Relaxed structures: P63/mmc Mg(10-10) on P63/mmc ZrNi3(10-11)

4 cells of Mg(10-10) on 2 of ZrNi3(10-11), with [0001] along [1-210]; the film is strained by +0.2% and −0.8% in the plane and +0.4% along its normal. The learned potential PET-MAD placed the film on the substrate, for up to three pairs of terminations. DFT then relaxed up to 6 Å on each side of the interface, with the rest of the substrate held and the rest of the film rigid, and the same atoms of each slab alone.

The slab of P63/mmc ZrNi3(10-11) alone (48 Ni and 16 Zr atoms), relaxed in r2SCAN+rVV10:
64
Lattice="5.2483 0 0 0 12.4635 0 0 0 25.6" pbc="T T F"
Zr 0.002 2.015 7.217
Zr 2.626 8.246 7.217
Ni 2.627 2.229 7.373
Ni 0.002 8.461 7.373
Zr 0.001 5.851 7.63
Zr 2.625 12.083 7.63
Ni 2.626 5.723 7.786
Ni 0.002 11.955 7.786
Ni 1.338 3.784 8.617
Ni 3.912 3.784 8.618
Ni 1.288 10.016 8.618
Ni 3.962 10.015 8.617
Ni 1.389 1.26 9.245
Ni 3.861 1.26 9.246
Ni 1.237 7.491 9.246
Ni 4.013 7.492 9.245
Zr 2.625 5.429 10.286
Ni 0.001 5.53 10.261
Zr 0.001 11.661 10.286
Ni 2.625 11.762 10.261
Ni 2.625 2.808 10.693
Ni 0.001 9.04 10.693
Zr 0.001 2.899 10.773
Zr 2.625 9.131 10.773
Ni 1.407 0.839 11.757
Ni 3.841 0.84 11.757
Ni 1.217 7.071 11.757
Ni 4.031 7.071 11.757
Ni 1.224 4.589 12.348
Ni 4.024 4.589 12.348
Ni 1.4 10.821 12.348
Ni 3.848 10.821 12.348
Zr 2.624 2.541 13.35
Ni 0 2.625 13.418
Zr 0 8.773 13.35
Ni 2.624 8.857 13.418
Ni 0 6.132 13.767
Ni 2.624 12.364 13.767
Zr 2.624 6.218 13.877
Zr 0 12.45 13.877
Ni 1.232 4.174 14.874
Ni 4.016 4.174 14.874
Ni 1.392 10.406 14.874
Ni 3.856 10.406 14.874
Ni 1.205 1.734 15.459
Ni 4.043 1.734 15.459
Ni 1.419 7.966 15.459
Ni 3.829 7.966 15.459
Zr 0 5.927 16.401
Zr 2.624 12.158 16.401
Ni 2.624 5.932 16.494
Ni 0 12.164 16.494
Ni 0 3.282 17.014
Zr 2.624 3.349 17.018
Ni 2.624 9.514 17.014
Zr 0 9.581 17.018
Ni 1.208 1.288 17.884
Ni 4.04 1.288 17.884
Ni 1.415 7.52 17.884
Ni 3.832 7.52 17.884
Ni 1.297 5.084 18.396
Ni 3.95 5.084 18.396
Ni 1.326 11.316 18.396
Ni 3.922 11.316 18.396

The strained slab of P63/mmc Mg(10-10) alone (40 Mg atoms), relaxed in r2SCAN+rVV10:
40
Lattice="5.2483 0 0 0 12.4635 0 0 0 25.6" pbc="T T F"
Mg 5.198 0.006 6.938
Mg 5.198 3.122 6.938
Mg 5.198 6.238 6.938
Mg 5.198 9.354 6.938
Mg 2.573 1.564 7.708
Mg 2.573 4.679 7.708
Mg 2.573 7.795 7.708
Mg 2.573 10.911 7.708
Mg 5.195 1.566 9.632
Mg 5.195 4.682 9.632
Mg 5.195 7.798 9.632
Mg 5.195 10.914 9.632
Mg 2.569 0.008 10.494
Mg 2.569 3.124 10.494
Mg 2.569 6.24 10.494
Mg 2.569 9.356 10.494
Mg 5.191 0.007 12.344
Mg 5.191 3.123 12.344
Mg 5.191 6.239 12.344
Mg 5.191 9.354 12.344
Mg 2.566 1.565 13.254
Mg 2.566 4.681 13.254
Mg 2.566 7.797 13.254
Mg 2.566 10.912 13.254
Mg 5.194 1.565 15.106
Mg 5.194 4.681 15.106
Mg 5.194 7.797 15.106
Mg 5.194 10.912 15.106
Mg 2.57 0.007 15.967
Mg 2.57 3.123 15.967
Mg 2.57 6.238 15.967
Mg 2.57 9.354 15.967
Mg 5.196 0.003 17.891
Mg 5.196 3.119 17.891
Mg 5.196 6.235 17.891
Mg 5.196 9.351 17.891
Mg 2.573 1.562 18.662
Mg 2.573 4.678 18.662
Mg 2.573 7.794 18.662
Mg 2.573 10.91 18.662

The interface (40 Mg, 48 Ni and 16 Zr atoms), relaxed in r2SCAN+rVV10:
104
Lattice="5.2483 0 0 0 12.4635 0 0 0 38.4" pbc="T T F"
Ni 1.377 1.185 6.809
Ni 3.879 1.186 6.81
Ni 1.254 7.418 6.81
Ni 4.002 7.417 6.809
Zr 2.627 5.368 7.667
Zr 0.002 11.6 7.667
Ni 0.003 5.613 7.853
Ni 2.627 11.845 7.853
Zr 0.001 2.945 8.084
Zr 2.626 9.177 8.084
Ni 2.626 2.794 8.189
Ni 0.002 9.026 8.189
Ni 1.335 0.873 9.227
Ni 3.917 0.874 9.227
Ni 1.292 7.106 9.227
Ni 3.959 7.105 9.227
Ni 4.016 4.581 9.75
Ni 1.392 10.813 9.75
Ni 1.235 4.581 9.75
Ni 3.859 10.813 9.75
Zr 2.625 2.537 10.783
Ni 0 2.619 10.796
Zr 0.001 8.768 10.783
Ni 2.625 8.85 10.796
Ni 0.002 6.126 11.203
Ni 2.626 12.357 11.203
Zr 2.625 6.203 11.291
Zr 0.001 12.435 11.291
Ni 1.224 4.162 12.274
Ni 4.024 4.162 12.274
Ni 1.4 10.393 12.274
Ni 3.848 10.393 12.274
Ni 1.224 1.672 12.862
Ni 4.024 1.672 12.862
Ni 1.4 7.904 12.862
Ni 3.848 7.904 12.862
Zr 2.624 12.099 13.842
Zr 0 5.855 13.865
Ni 0 12.174 13.93
Ni 2.624 5.955 13.955
Ni 0 3.221 14.348
Ni 2.624 9.44 14.312
Zr 2.624 3.318 14.364
Zr 0 9.513 14.373
Ni 1.228 1.26 15.381
Ni 4.021 1.26 15.381
Ni 1.378 7.47 15.421
Ni 3.87 7.471 15.421
Ni 1.263 11.203 15.914
Ni 3.986 11.203 15.914
Ni 1.347 4.989 15.956
Ni 3.901 4.989 15.956
Zr 2.624 9.173 16.924
Ni 2.624 3.011 16.959
Ni 0 9.261 16.992
Zr 0 2.855 17.084
Ni 0 0.205 17.289
Zr 2.624 0.414 17.448
Ni 2.624 6.495 17.366
Zr 0 6.715 17.622
Ni 1.363 4.581 18.38
Ni 3.886 4.581 18.379
Ni 1.218 10.838 18.444
Ni 4.031 10.838 18.444
Mg 2.625 2.697 19.673
Mg 0.001 0.776 19.79
Mg 2.626 8.906 19.855
Mg 2.625 5.991 19.983
Mg 2.626 11.866 20.322
Mg 0 4.151 20.554
Mg 0.001 10.252 20.717
Mg 0 7.245 20.928
Mg 2.618 1.211 22.565
Mg 2.62 4.271 22.586
Mg 2.622 7.372 22.679
Mg 2.62 10.387 22.802
Mg 5.243 2.665 23.44
Mg 5.243 12.045 23.37
Mg 5.245 5.734 23.57
Mg 5.245 8.881 23.606
Mg 2.62 2.662 25.394
Mg 2.62 5.778 25.394
Mg 2.62 8.894 25.394
Mg 2.62 12.01 25.394
Mg 5.244 1.105 26.304
Mg 5.244 4.22 26.304
Mg 5.244 7.336 26.304
Mg 5.244 10.452 26.304
Mg 2.623 1.105 28.156
Mg 2.623 4.22 28.156
Mg 2.623 7.336 28.156
Mg 2.623 10.452 28.156
Mg 5.247 2.662 29.017
Mg 5.247 5.778 29.017
Mg 5.247 8.894 29.017
Mg 5.247 12.01 29.017
Mg 2.625 2.659 30.941
Mg 2.625 5.775 30.941
Mg 2.625 8.891 30.941
Mg 2.625 12.007 30.941
Mg 0.002 1.102 31.712
Mg 0.002 4.218 31.712
Mg 0.002 7.334 31.712
Mg 0.002 10.45 31.712

The slab of P63/mmc ZrNi3(10-11) alone (48 Ni and 16 Zr atoms), relaxed in r2SCAN+rVV10:
64
Lattice="5.2483 0 0 0 12.4635 0 0 0 25.6" pbc="T T F"
Ni 1.377 1.185 7.04
Ni 3.879 1.186 7.041
Ni 1.254 7.418 7.041
Ni 4.002 7.417 7.04
Zr 2.627 5.368 7.898
Zr 0.002 11.6 7.898
Ni 0.003 5.613 8.084
Ni 2.627 11.845 8.084
Zr 0.001 2.945 8.315
Zr 2.626 9.177 8.315
Ni 2.626 2.794 8.42
Ni 0.002 9.026 8.42
Ni 1.335 0.873 9.458
Ni 3.917 0.874 9.458
Ni 1.292 7.106 9.458
Ni 3.959 7.105 9.458
Ni 1.235 4.581 9.981
Ni 4.016 4.581 9.981
Ni 1.392 10.813 9.981
Ni 3.859 10.813 9.981
Zr 2.625 2.537 11.014
Ni 0 2.619 11.027
Zr 0.001 8.768 11.014
Ni 2.625 8.85 11.027
Ni 0.002 6.126 11.434
Ni 2.626 12.357 11.434
Zr 2.625 6.203 11.522
Zr 0.001 12.435 11.522
Ni 1.224 4.162 12.505
Ni 4.024 4.162 12.505
Ni 1.4 10.393 12.505
Ni 3.848 10.393 12.505
Ni 1.224 1.672 13.093
Ni 4.024 1.672 13.093
Ni 1.4 7.904 13.093
Ni 3.848 7.904 13.093
Zr 0 5.863 14.087
Zr 2.624 12.095 14.087
Ni 2.624 5.948 14.191
Ni 0 12.18 14.191
Ni 0 3.22 14.578
Zr 2.624 3.3 14.587
Zr 0 9.531 14.587
Ni 2.624 9.452 14.578
Ni 1.241 1.267 15.632
Ni 4.007 1.267 15.632
Ni 1.383 7.499 15.632
Ni 3.865 7.499 15.632
Ni 1.347 4.982 16.158
Ni 3.901 4.982 16.158
Ni 1.277 11.214 16.158
Ni 3.972 11.214 16.158
Ni 2.624 3.011 17.18
Ni 0 9.242 17.18
Zr 0 2.904 17.273
Zr 2.624 9.136 17.273
Ni 0 0.268 17.54
Ni 2.624 6.5 17.54
Zr 2.624 0.486 17.755
Zr 0 6.718 17.755
Ni 1.405 4.651 18.543
Ni 3.843 4.651 18.543
Ni 1.219 10.883 18.543
Ni 4.029 10.882 18.543

The interface (40 Mg, 48 Ni and 16 Zr atoms), relaxed in r2SCAN+rVV10:
104
Lattice="5.2483 0 0 0 12.4635 0 0 0 38.4" pbc="T T F"
Ni 1.26 3.703 6.87
Ni 3.99 3.704 6.87
Ni 1.366 9.936 6.87
Ni 3.884 9.935 6.87
Ni 1.406 1.27 7.343
Ni 3.845 1.271 7.342
Ni 1.221 7.502 7.342
Ni 4.03 7.502 7.343
Zr 2.626 5.433 8.215
Zr 0.002 11.665 8.215
Ni 0.001 5.503 8.252
Ni 2.625 11.734 8.252
Ni 2.624 2.809 8.758
Ni 0 9.04 8.758
Zr 5.248 2.834 8.856
Zr 2.624 9.066 8.856
Ni 1.415 0.792 9.801
Ni 3.833 0.793 9.801
Ni 1.208 7.024 9.801
Ni 4.04 7.024 9.801
Ni 1.231 4.591 10.378
Ni 4.017 4.59 10.379
Ni 1.393 10.822 10.379
Ni 3.855 10.823 10.378
Zr 2.625 2.532 11.374
Zr 0.001 8.764 11.374
Ni 5.248 2.623 11.486
Ni 2.623 8.855 11.486
Ni 0 6.135 11.828
Ni 2.624 12.367 11.828
Zr 2.624 6.209 11.898
Zr 0 12.441 11.898
Ni 1.224 4.162 12.899
Ni 4.024 4.162 12.899
Ni 1.4 10.393 12.899
Ni 3.848 10.393 12.899
Ni 1.224 1.693 13.484
Ni 4.01 1.691 13.492
Ni 1.4 7.925 13.484
Ni 3.861 7.923 13.493
Zr 0.025 5.86 14.459
Ni 2.664 5.898 14.524
Zr 2.598 12.09 14.46
Ni 5.207 12.128 14.523
Ni 5.247 3.24 14.949
Ni 2.624 9.471 14.949
Zr 2.629 3.307 15.067
Zr 5.242 9.54 15.066
Ni 1.118 1.243 15.92
Ni 1.502 7.475 15.922
Ni 4.023 1.256 15.958
Ni 3.849 7.49 15.962
Ni 1.436 5.044 16.616
Ni 1.185 11.277 16.62
Ni 3.934 5.05 16.662
Ni 3.934 11.282 16.666
Zr 0.06 3.003 17.558
Zr 2.558 9.233 17.557
Zr 2.492 0.714 17.9
Zr 0.131 6.933 17.904
Ni 2.675 3.353 17.978
Ni 5.191 9.569 17.965
Ni 5.173 0.354 18.052
Ni 2.696 6.579 18.053
Mg 3.913 4.899 19.73
Mg 3.957 11.13 19.717
Mg 4.08 1.809 20.091
Mg 3.788 8.039 20.089
Mg 1.452 3.261 20.478
Mg 1.166 9.492 20.475
Mg 1.267 0.124 20.679
Mg 1.352 6.356 20.684
Mg 3.873 0.219 22.611
Mg 3.973 3.398 22.592
Mg 3.984 6.452 22.614
Mg 3.883 9.631 22.587
Mg 1.284 1.787 23.405
Mg 1.343 4.885 23.442
Mg 1.324 8.019 23.406
Mg 1.265 11.117 23.441
Mg 3.928 1.8 25.313
Mg 3.928 4.916 25.313
Mg 3.928 8.032 25.313
Mg 3.928 11.148 25.313
Mg 1.304 0.242 26.223
Mg 1.304 3.358 26.223
Mg 1.304 6.474 26.223
Mg 1.304 9.59 26.223
Mg 3.932 0.242 28.075
Mg 3.932 3.358 28.075
Mg 3.932 6.474 28.075
Mg 3.932 9.59 28.075
Mg 1.307 1.8 28.936
Mg 1.307 4.916 28.936
Mg 1.307 8.032 28.936
Mg 1.307 11.148 28.936
Mg 3.934 1.797 30.86
Mg 3.934 4.912 30.86
Mg 3.934 8.028 30.86
Mg 3.934 11.144 30.86
Mg 1.31 0.24 31.631
Mg 1.31 3.356 31.631
Mg 1.31 6.471 31.631
Mg 1.31 9.587 31.631

The slab of P63/mmc ZrNi3(10-11) alone (48 Ni and 16 Zr atoms), relaxed in r2SCAN+rVV10:
64
Lattice="5.2483 0 0 0 12.4635 0 0 0 25.6" pbc="T T F"
Ni 1.26 3.703 7.218
Ni 3.99 3.704 7.218
Ni 1.366 9.936 7.218
Ni 3.884 9.935 7.218
Ni 1.406 1.27 7.691
Ni 3.845 1.271 7.691
Ni 1.221 7.502 7.691
Ni 4.03 7.502 7.691
Zr 2.626 5.433 8.563
Ni 0.001 5.503 8.6
Zr 0.002 11.665 8.563
Ni 2.625 11.734 8.6
Ni 2.624 2.809 9.106
Ni 0 9.04 9.106
Zr 5.248 2.834 9.204
Zr 2.624 9.066 9.204
Ni 1.415 0.792 10.15
Ni 3.833 0.793 10.149
Ni 1.208 7.024 10.149
Ni 4.04 7.024 10.15
Ni 1.231 4.591 10.727
Ni 4.017 4.59 10.727
Ni 1.393 10.822 10.727
Ni 3.855 10.823 10.727
Zr 2.625 2.532 11.723
Zr 0.001 8.764 11.723
Ni 5.248 2.623 11.834
Ni 2.623 8.855 11.834
Ni 0 6.135 12.177
Zr 2.624 6.209 12.246
Zr 0 12.441 12.246
Ni 2.624 12.367 12.177
Ni 1.224 4.162 13.248
Ni 4.024 4.162 13.248
Ni 1.4 10.393 13.248
Ni 3.848 10.393 13.248
Ni 1.222 1.675 13.848
Ni 4.027 1.675 13.848
Ni 1.402 7.907 13.848
Ni 3.846 7.907 13.848
Zr 0 5.848 14.832
Zr 2.624 12.08 14.832
Ni 2.624 5.953 14.922
Ni 0 12.185 14.922
Ni 0 3.215 15.347
Zr 2.624 3.323 15.304
Ni 2.624 9.447 15.347
Zr 0 9.554 15.304
Ni 1.248 1.261 16.366
Ni 4.001 1.261 16.366
Ni 1.377 7.493 16.366
Ni 3.872 7.493 16.366
Ni 1.361 4.988 16.992
Ni 3.888 4.988 16.992
Ni 1.263 11.22 16.992
Ni 3.986 11.22 16.992
Ni 2.624 3.037 17.799
Ni 0 9.269 17.799
Zr 0 2.902 17.956
Zr 2.624 9.134 17.956
Ni 0 0.335 18.28
Ni 2.624 6.567 18.28
Zr 2.624 0.475 18.404
Zr 0 6.707 18.404
